Relaxed point defects in MgCd4O5 (R-3m)

Each is one defect in a periodic cell, named by the atoms that it adds and removes. Nearby atoms may have rearranged, and its site needn't be the most stable one. Unless it was free, the lattice is the bulk crystal's, which may come from another functional.

One interstitial Cd atom (Cd129Mg32O160, charge +2), relaxed in r2SCAN+rVV10:
321
Lattice="-12.9362 0 0 -6.4681 -11.2031 0 -6.4681 3.7344 26.8817" pbc="T T T"
O -14.539 -8.401 0.03
O -11.318 -8.406 0.017
O -8.095 -8.401 0.027
O -4.844 -8.141 0.021
O -16.154 -5.576 0.014
O -12.933 -5.602 0.018
O -9.699 -5.603 0.017
O -6.478 -5.576 0.013
O -14.57 -2.828 0.016
O -11.316 -2.808 0.029
O -8.065 -2.829 0.015
O -4.851 -2.805 0.006
O -9.481 -0.131 0.034
O -0.244 -0.125 0.025
O -6.441 -0.007 0.013
O -3.272 -0.008 0.014
Mg -12.894 -9.338 1.2
Mg -9.752 -9.339 1.2
Mg -14.53 -6.5 1.2
Mg -11.319 -6.535 1.199
Mg -8.105 -6.5 1.199
Mg -4.847 -6.468 1.198
Mg -12.955 -3.773 1.202
Mg -9.676 -3.776 1.2
Mg -6.464 -3.738 1.187
Mg -3.232 -3.738 1.185
Mg -8.021 -0.973 1.2
Mg -1.682 -0.972 1.2
Mg -4.853 -0.938 1.184
Mg -15.941 -9.21 1.327
Mg -6.71 -9.211 1.333
Mg -11.305 -1.204 1.339
O -17.786 -10.276 2.124
O -14.513 -10.258 2.322
O -11.321 -10.267 2.294
O -8.129 -10.259 2.323
O -12.929 -7.465 2.288
O -9.706 -7.467 2.286
O -16.136 -7.446 2.32
O -6.5 -7.449 2.317
O -14.547 -4.672 2.295
O -11.316 -4.674 2.287
O -8.086 -4.674 2.294
O -4.848 -4.666 2.286
O -12.938 -1.91 2.32
O -9.686 -1.913 2.324
O -6.46 -1.873 2.286
O -3.238 -1.874 2.285
Cd -17.786 -8.397 3.716
Cd -11.319 -8.401 3.744
Cd -12.932 -5.605 3.745
Cd -9.703 -5.605 3.746
Cd -6.469 -5.594 3.748
Cd -14.561 -2.812 3.75
Cd -4.849 -2.804 3.734
Cd -12.943 -0.009 3.718
Cd -9.691 -0.008 3.721
Cd -14.509 -8.379 3.789
Cd -8.128 -8.379 3.79
Cd -16.166 -5.592 3.75
Cd -11.316 -2.855 3.792
Cd -8.073 -2.814 3.751
Cd -6.454 -0.006 3.751
Cd -3.247 -0.007 3.751
O -19.395 -9.344 5.07
O -16.178 -9.344 5.072
O -12.925 -9.34 5.132
O -9.714 -9.34 5.131
O -17.787 -6.542 5.106
O -14.548 -6.527 5.132
O -11.319 -6.537 5.116
O -8.088 -6.527 5.132
O -16.173 -3.734 5.117
O -12.943 -3.745 5.132
O -9.693 -3.746 5.133
O -6.463 -3.735 5.117
O -14.549 -0.935 5.108
O -11.317 -0.927 5.072
O -8.085 -0.935 5.11
O -4.85 -0.941 5.118
Cd -17.788 -10.272 6.496
Cd -14.555 -10.274 6.511
Cd -11.319 -10.275 6.529
Cd -8.082 -10.274 6.51
Cd -16.174 -7.473 6.509
Cd -12.929 -7.468 6.531
Cd -9.709 -7.468 6.531
Cd -6.464 -7.473 6.509
Cd -14.556 -4.668 6.528
Cd -11.318 -4.678 6.532
Cd -8.081 -4.669 6.529
Cd -4.851 -4.672 6.517
Cd -12.936 -1.865 6.511
Cd -9.701 -1.866 6.511
Cd -6.468 -1.87 6.519
Cd -3.232 -1.87 6.519
O -17.787 -8.41 7.878
O -14.559 -8.408 7.882
O -11.319 -8.404 7.904
O -8.08 -8.408 7.882
O -16.172 -5.607 7.893
O -12.935 -5.604 7.903
O -9.703 -5.604 7.904
O -6.466 -5.607 7.894
O -14.551 -2.8 7.894
O -11.319 -2.796 7.883
O -8.086 -2.8 7.895
O -4.851 -2.804 7.893
O -12.932 0.001 7.878
O -9.706 0.001 7.878
O -6.471 -0.003 7.894
O -3.231 -0.002 7.894
Cd -19.403 -9.339 9.278
Cd -16.173 -9.338 9.278
Cd -12.939 -9.338 9.285
Cd -9.701 -9.338 9.285
Cd -17.787 -6.539 9.282
Cd -14.556 -6.538 9.285
Cd -11.319 -6.538 9.295
Cd -8.084 -6.539 9.285
Cd -16.171 -3.736 9.286
Cd -12.936 -3.733 9.285
Cd -9.704 -3.734 9.285
Cd -6.468 -3.736 9.286
Cd -14.552 -0.934 9.282
Cd -11.32 -0.933 9.278
Cd -8.087 -0.934 9.282
Cd -4.852 -0.936 9.286
O -19.405 -7.472 10.662
O -16.172 -7.472 10.662
O -12.94 -7.471 10.668
O -9.701 -7.471 10.669
O -17.788 -4.67 10.665
O -14.553 -4.67 10.667
O -11.321 -4.666 10.668
O -8.088 -4.67 10.667
O -16.17 -1.867 10.665
O -12.936 -1.867 10.662
O -9.706 -1.866 10.661
O -6.471 -1.867 10.666
O -14.552 0.934 10.662
O -11.32 0.933 10.661
O -8.089 0.934 10.662
O -4.852 0.935 10.667
Cd -21.023 -8.403 12.049
Cd -17.789 -8.403 12.047
Cd -14.555 -8.402 12.049
Cd -19.406 -5.603 12.048
Cd -16.171 -5.603 12.048
Cd -17.789 -2.801 12.047
Cd -14.554 -2.801 12.048
Cd -11.321 -2.801 12.049
Cd -8.089 -2.801 12.049
Cd -16.171 0.001 12.048
Cd -12.938 0 12.046
Cd -9.704 0 12.046
Cd -6.47 0.002 12.049
Cd -11.321 -8.402 12.052
Cd -12.938 -5.602 12.052
Cd -9.704 -5.602 12.052
O -19.409 -9.334 13.442
O -16.17 -9.334 13.443
O -12.938 -9.332 13.448
O -9.704 -9.333 13.448
O -17.789 -6.538 13.44
O -14.553 -6.536 13.448
O -11.321 -6.535 13.45
O -8.089 -6.536 13.448
O -16.17 -3.735 13.44
O -12.936 -3.735 13.448
O -9.707 -3.735 13.448
O -6.472 -3.735 13.44
O -14.552 -0.931 13.439
O -11.321 -0.936 13.442
O -8.09 -0.931 13.44
O -4.853 -0.931 13.44
Cd -19.408 -7.469 14.826
Cd -16.17 -7.469 14.826
Cd -12.937 -7.467 14.833
Cd -9.706 -7.467 14.833
Cd -17.789 -4.668 14.819
Cd -14.553 -4.668 14.827
Cd -11.321 -4.669 14.833
Cd -8.09 -4.668 14.827
Cd -16.17 -1.866 14.819
Cd -12.937 -1.868 14.826
Cd -9.706 -1.868 14.826
Cd -6.472 -1.865 14.819
Cd -14.556 0.936 14.826
Cd -11.321 0.934 14.818
Cd -8.086 0.937 14.826
Cd -4.854 0.937 14.827
O -21.03 -8.397 16.237
O -17.789 -8.405 16.215
O -14.548 -8.397 16.239
O -11.321 -8.395 16.239
O -19.409 -5.602 16.215
O -16.17 -5.603 16.216
O -12.932 -5.604 16.239
O -9.71 -5.604 16.239
O -17.79 -2.799 16.21
O -14.552 -2.8 16.216
O -11.321 -2.808 16.238
O -8.09 -2.8 16.215
O -16.172 0.004 16.215
O -12.936 0.002 16.215
O -9.707 0.003 16.215
O -6.471 0.004 16.216
Cd -21.025 -6.532 17.601
Cd -17.789 -6.531 17.581
Cd -14.553 -6.532 17.601
Cd -11.321 -6.535 17.614
Cd -19.406 -3.732 17.582
Cd -16.173 -3.733 17.581
Cd -12.939 -3.736 17.601
Cd -9.703 -3.736 17.601
Cd -17.791 -0.932 17.583
Cd -14.558 -0.934 17.581
Cd -11.321 -0.923 17.587
Cd -8.085 -0.933 17.582
Cd -16.175 1.869 17.602
Cd -12.93 1.863 17.587
Cd -9.711 1.864 17.588
Cd -6.466 1.869 17.602
O -19.394 -7.466 18.982
O -16.183 -7.466 18.983
O -21.026 -4.668 18.986
O -17.789 -4.654 18.983
O -14.553 -4.668 18.985
O -19.397 -1.872 18.985
O -16.183 -1.872 18.983
O -12.946 -1.858 18.982
O -9.696 -1.858 18.983
O -17.789 0.938 18.988
O -14.552 0.923 18.983
O -11.321 0.934 19.017
O -8.09 0.924 18.984
O -22.656 -7.459 19.059
O -12.92 -7.458 19.059
O -11.321 -4.687 19.058
Cd -19.384 -5.579 20.35
Cd -11.322 -2.753 20.319
Cd -14.514 2.776 20.317
Cd -8.126 2.778 20.322
Cd -22.634 -5.598 20.395
Cd -16.192 -5.579 20.352
Cd -12.944 -5.597 20.394
Cd -20.995 -2.793 20.352
Cd -17.79 -2.8 20.384
Cd -14.585 -2.793 20.351
Cd -19.397 -0.026 20.353
Cd -16.182 -0.028 20.351
Cd -12.942 -0.002 20.375
Cd -9.7 -0.001 20.375
Cd -17.788 2.795 20.397
Cd -11.321 2.804 20.375
O -20.965 -6.502 21.721
O -14.605 -6.502 21.724
O -12.995 -3.704 21.722
O -9.649 -3.704 21.724
O -16.174 1.8 21.726
O -6.467 1.808 21.728
O -17.787 -6.527 21.77
O -19.401 -3.732 21.795
O -16.178 -3.732 21.794
O -17.79 -0.94 21.794
O -14.563 -0.939 21.77
O -11.321 -0.95 21.794
O -8.078 -0.938 21.771
O -12.953 1.875 21.795
O -9.691 1.874 21.794
O -11.31 -6.536 22.133
Cd -22.327 -7.649 23.002
Cd -13.238 -7.639 23.014
Cd -11.325 -4.316 23.004
Cd -19.341 -7.459 23.173
Cd -16.234 -7.459 23.171
Cd -21.007 -4.661 23.172
Cd -17.788 -4.659 23.18
Cd -14.57 -4.66 23.172
Cd -19.395 -1.873 23.18
Cd -16.182 -1.874 23.179
Cd -12.979 -1.819 23.172
Cd -9.661 -1.819 23.173
Cd -17.79 0.916 23.174
Cd -14.533 0.871 23.174
Cd -11.322 0.932 23.167
Cd -8.107 0.875 23.173
Mg -24.244 -6.533 24.136
O -22.607 -5.59 24.586
O -19.402 -5.614 24.623
O -16.169 -5.612 24.622
O -12.953 -5.59 24.581
O -21.025 -2.799 24.623
O -17.786 -2.804 24.634
O -14.548 -2.8 24.621
O -11.319 -2.75 24.597
O -19.41 0.003 24.624
O -16.166 0.001 24.623
O -12.929 0.003 24.622
O -9.713 0.003 24.62
O -17.792 2.778 24.59
O -14.513 2.773 24.603
O -11.322 2.786 24.62
O -8.135 2.773 24.598
Mg -20.983 -6.557 25.735
Mg -14.603 -6.559 25.737
Mg -17.79 -6.547 25.745
Mg -22.63 -3.692 25.735
Mg -19.395 -3.734 25.738
Mg -16.176 -3.734 25.739
Mg -12.937 -3.688 25.735
Mg -21.026 -0.931 25.746
Mg -17.786 -0.943 25.741
Mg -14.547 -0.932 25.746
Mg -11.318 -0.911 25.731
Mg -19.447 1.841 25.739
Mg -16.135 1.84 25.737
Mg -12.917 1.852 25.731
Mg -9.726 1.852 25.731
Cd -24.268 -6.539 26.573

O in place of one Mg atom (Cd128Mg31O161, charge -2), loosely relaxed in r2SCAN+rVV10:
320
Lattice="-12.9362 0 0 -6.4681 -11.2031 0 -6.4681 3.7344 26.8817" pbc="T T T"
O -6.47 -11.198 -0.002
Mg -12.943 -9.328 1.137
Mg -9.707 -9.323 1.134
Mg -4.919 -6.722 1.089
Mg -14.595 -6.524 1.142
Mg -11.325 -6.524 1.143
Mg -12.921 -3.72 1.147
Mg -3.13 -3.568 1.074
Mg -4.854 -0.928 1.139
Mg -16.162 -9.366 1.154
Mg -6.492 -9.378 1.165
Mg -8.06 -6.534 1.165
Mg -9.668 -3.723 1.155
Mg -11.314 -0.935 1.162
Mg -8.077 -0.949 1.155
Mg -1.598 -0.884 1.156
O -4.874 -4.059 1.886
O -14.576 -10.235 2.241
O -11.299 -10.213 2.239
O -16.139 -7.562 2.249
O -9.73 -7.497 2.249
O -11.374 -4.659 2.249
O -17.788 -10.296 2.28
O -8.077 -10.277 2.269
O -6.521 -7.601 2.271
O -12.949 -7.449 2.257
O -14.57 -4.641 2.251
O -12.92 -1.859 2.275
O -9.715 -1.862 2.275
O -3.159 -1.767 2.256
O -6.483 -1.602 2.339
O -8.278 -4.783 2.355
O -4.848 -5.383 2.524
Cd -7.991 -2.838 3.536
Cd -4.898 -2.725 3.644
Cd -17.793 -8.389 3.691
Cd -14.558 -8.413 3.68
Cd -11.327 -8.394 3.676
Cd -8.112 -8.419 3.695
Cd -12.946 -5.589 3.674
Cd -9.781 -5.625 3.72
Cd -6.63 -5.633 3.715
Cd -14.564 -2.781 3.68
Cd -11.3 -2.804 3.691
Cd -12.933 0 3.699
Cd -9.685 -0.011 3.688
Cd -3.245 0.021 3.683
Cd -6.476 0.082 3.72
Cd -16.06 -5.656 3.772
O -19.412 -9.348 5.109
O -16.17 -9.343 5.1
O -12.938 -9.316 5.111
O -9.718 -9.335 5.105
O -14.518 -6.551 5.13
O -8.12 -6.57 5.149
O -11.344 -6.541 5.109
O -16.187 -3.724 5.067
O -12.949 -3.735 5.091
O -9.702 -3.725 5.099
O -6.47 -3.735 5.072
O -14.555 -0.928 5.106
O -11.325 -0.934 5.102
O -8.095 -0.941 5.101
O -4.837 -0.921 5.119
O -17.795 -6.58 5.156
Cd -4.862 -4.673 6.44
Cd -17.79 -10.271 6.475
Cd -14.563 -10.28 6.478
Cd -11.321 -10.272 6.489
Cd -8.091 -10.271 6.48
Cd -16.179 -7.485 6.494
Cd -12.935 -7.47 6.501
Cd -9.72 -7.477 6.497
Cd -6.475 -7.482 6.492
Cd -14.56 -4.654 6.479
Cd -11.322 -4.656 6.474
Cd -8.095 -4.656 6.462
Cd -12.937 -1.864 6.472
Cd -9.696 -1.872 6.456
Cd -6.48 -1.873 6.45
Cd -3.239 -1.87 6.468
O -17.794 -8.415 7.908
O -14.559 -8.407 7.89
O -11.327 -8.406 7.897
O -8.095 -8.41 7.899
O -16.172 -5.596 7.877
O -12.94 -5.594 7.886
O -9.713 -5.599 7.887
O -6.478 -5.594 7.881
O -14.559 -2.797 7.879
O -11.326 -2.797 7.884
O -8.087 -2.802 7.885
O -4.859 -2.805 7.867
O -12.94 -0.002 7.889
O -9.709 -0.002 7.889
O -6.474 -0.001 7.883
O -3.236 0.001 7.893
Cd -19.411 -9.341 9.27
Cd -16.176 -9.341 9.269
Cd -12.945 -9.341 9.268
Cd -9.707 -9.339 9.273
Cd -17.795 -6.53 9.253
Cd -14.562 -6.531 9.26
Cd -11.325 -6.529 9.267
Cd -8.09 -6.531 9.259
Cd -16.181 -3.733 9.252
Cd -12.942 -3.73 9.261
Cd -9.707 -3.731 9.258
Cd -6.472 -3.734 9.252
Cd -14.557 -0.933 9.262
Cd -11.323 -0.933 9.26
Cd -8.09 -0.936 9.258
Cd -4.858 -0.939 9.253
O -19.411 -7.466 10.663
O -16.177 -7.466 10.662
O -12.944 -7.467 10.662
O -9.709 -7.467 10.666
O -17.792 -4.667 10.66
O -14.56 -4.665 10.66
O -11.325 -4.664 10.666
O -8.091 -4.666 10.663
O -16.177 -1.868 10.659
O -12.943 -1.867 10.665
O -9.707 -1.867 10.665
O -6.472 -1.868 10.661
O -14.559 0.931 10.673
O -11.325 0.93 10.673
O -8.091 0.931 10.667
O -4.858 0.931 10.665
Cd -21.027 -8.401 12.049
Cd -17.794 -8.401 12.047
Cd -14.56 -8.401 12.048
Cd -11.326 -8.402 12.048
Cd -19.41 -5.601 12.045
Cd -16.176 -5.601 12.045
Cd -12.944 -5.6 12.047
Cd -9.708 -5.6 12.048
Cd -17.793 -2.802 12.045
Cd -14.561 -2.801 12.046
Cd -11.325 -2.799 12.049
Cd -8.09 -2.802 12.046
Cd -16.178 -0.002 12.048
Cd -6.474 -0.002 12.048
Cd -12.942 -0.002 12.052
Cd -9.708 -0.001 12.051
O -17.793 -6.535 13.44
O -14.559 -6.535 13.44
O -11.326 -6.535 13.441
O -8.091 -6.535 13.441
O -16.176 -3.735 13.439
O -12.943 -3.734 13.441
O -9.709 -3.734 13.442
O -6.473 -3.735 13.44
O -14.56 -0.935 13.442
O -11.325 -0.935 13.444
O -8.091 -0.935 13.441
O -4.856 -0.935 13.44
O -12.942 1.867 13.443
O -9.708 1.868 13.442
O -6.475 1.867 13.441
O -3.241 1.867 13.442
Cd -19.41 -7.47 14.83
Cd -16.176 -7.469 14.83
Cd -12.942 -7.47 14.831
Cd -9.708 -7.47 14.83
Cd -17.792 -4.669 14.829
Cd -14.558 -4.668 14.83
Cd -11.325 -4.669 14.83
Cd -8.091 -4.669 14.829
Cd -16.175 -1.868 14.83
Cd -12.942 -1.868 14.831
Cd -9.708 -1.868 14.831
Cd -6.473 -1.868 14.829
Cd -14.559 0.933 14.831
Cd -11.325 0.933 14.831
Cd -8.091 0.933 14.831
Cd -4.856 0.933 14.83
O -21.027 -8.404 16.219
O -17.793 -8.404 16.218
O -14.558 -8.403 16.218
O -11.323 -8.403 16.219
O -19.41 -5.604 16.215
O -16.175 -5.602 16.216
O -12.941 -5.602 16.219
O -9.707 -5.602 16.218
O -17.791 -2.8 16.215
O -14.557 -2.8 16.218
O -11.325 -2.801 16.219
O -8.092 -2.8 16.216
O -16.174 0 16.219
O -12.942 -0.001 16.219
O -9.708 0 16.218
O -6.473 -0.001 16.217
Cd -21.025 -6.537 17.616
Cd -17.794 -6.537 17.615
Cd -14.557 -6.535 17.615
Cd -11.322 -6.535 17.616
Cd -19.41 -3.733 17.61
Cd -16.173 -3.731 17.614
Cd -12.94 -3.731 17.618
Cd -9.708 -3.732 17.616
Cd -17.789 -0.933 17.616
Cd -14.556 -0.932 17.62
Cd -11.325 -0.933 17.619
Cd -8.092 -0.933 17.616
Cd -16.173 1.866 17.619
Cd -12.941 1.865 17.619
Cd -9.709 1.866 17.618
Cd -6.471 1.866 17.616
O -22.64 -7.468 18.996
O -19.41 -7.474 18.996
O -16.176 -7.468 18.99
O -12.938 -7.468 18.995
O -21.026 -4.665 18.988
O -17.794 -4.662 18.981
O -14.556 -4.662 18.991
O -11.322 -4.663 18.994
O -19.41 -1.866 18.988
O -16.169 -1.862 18.997
O -12.939 -1.864 19.001
O -9.712 -1.863 18.997
O -17.789 0.933 18.996
O -14.556 0.933 19.002
O -11.325 0.932 19
O -8.091 0.932 18.993
Cd -22.642 -5.596 20.396
Cd -19.412 -5.595 20.389
Cd -16.177 -5.593 20.384
Cd -12.937 -5.593 20.393
Cd -21.029 -2.796 20.398
Cd -17.793 -2.796 20.393
Cd -14.553 -2.788 20.41
Cd -11.324 -2.789 20.413
Cd -19.409 0 20.396
Cd -16.165 0.001 20.412
Cd -12.938 0.002 20.419
Cd -9.713 0 20.413
Cd -17.786 2.801 20.397
Cd -14.551 2.796 20.411
Cd -11.328 2.795 20.409
Cd -8.091 2.801 20.391
O -17.797 -6.519 21.745
O -21.025 -6.529 21.765
O -14.551 -6.527 21.76
O -11.323 -6.533 21.772
O -19.41 -3.728 21.768
O -16.18 -3.723 21.76
O -12.94 -3.725 21.774
O -9.703 -3.726 21.77
O -17.79 -0.932 21.767
O -14.542 -0.924 21.804
O -11.334 -0.921 21.803
O -8.089 -0.936 21.769
O -16.17 1.87 21.777
O -12.938 1.853 21.802
O -9.706 1.87 21.768
O -6.47 1.874 21.771
Cd -16.168 -7.444 23.144
Cd -22.64 -7.466 23.177
Cd -19.41 -7.466 23.185
Cd -12.936 -7.461 23.177
Cd -21.027 -4.66 23.173
Cd -17.794 -4.656 23.169
Cd -14.56 -4.658 23.161
Cd -11.322 -4.67 23.173
Cd -19.409 -1.859 23.174
Cd -16.165 -1.854 23.198
Cd -12.926 -1.855 23.246
Cd -9.727 -1.85 23.217
Cd -17.791 0.94 23.176
Cd -14.547 0.933 23.235
Cd -11.32 0.933 23.25
Cd -8.081 0.943 23.169
O -11.292 2.877 24.526
O -22.636 -5.602 24.588
O -19.41 -5.579 24.581
O -16.182 -5.575 24.569
O -12.948 -5.608 24.595
O -11.31 -2.854 24.577
O -21.017 -2.796 24.591
O -17.799 -2.788 24.591
O -14.574 -2.822 24.573
O -19.401 0.005 24.59
O -16.203 0.011 24.578
O -9.644 0.023 24.57
O -17.796 2.813 24.599
O -14.566 2.828 24.579
O -8.074 2.83 24.589
O -12.934 0 24.707
Mg -24.253 -6.537 25.723
Mg -21.018 -6.535 25.709
Mg -17.791 -6.519 25.696
Mg -14.572 -6.507 25.708
Mg -12.972 -3.77 25.693
Mg -22.637 -3.731 25.696
Mg -19.41 -3.723 25.711
Mg -16.172 -3.717 25.707
Mg -21.025 -0.93 25.698
Mg -17.779 -0.917 25.712
Mg -19.398 1.877 25.718
Mg -16.19 1.882 25.722
Mg -9.674 1.96 25.669
Mg -14.48 -0.892 25.872
Mg -12.94 1.809 25.856
Mg -11.418 -0.848 25.993
O -11.139 1.161 26.737
O -19.408 -7.434 26.842
O -16.143 -7.393 26.84
O -21.017 -4.656 26.843
O -17.806 -4.64 26.846
O -12.952 -2.092 26.826
O -14.71 1.03 26.825
O -22.659 -7.446 26.867
O -24.248 -4.736 26.864
O -14.586 -4.698 26.851
O -19.416 -1.856 26.856
O -16.178 -1.858 26.86
O -9.704 -1.871 26.862
O -17.819 0.947 26.868
O -20.962 0.971 26.86
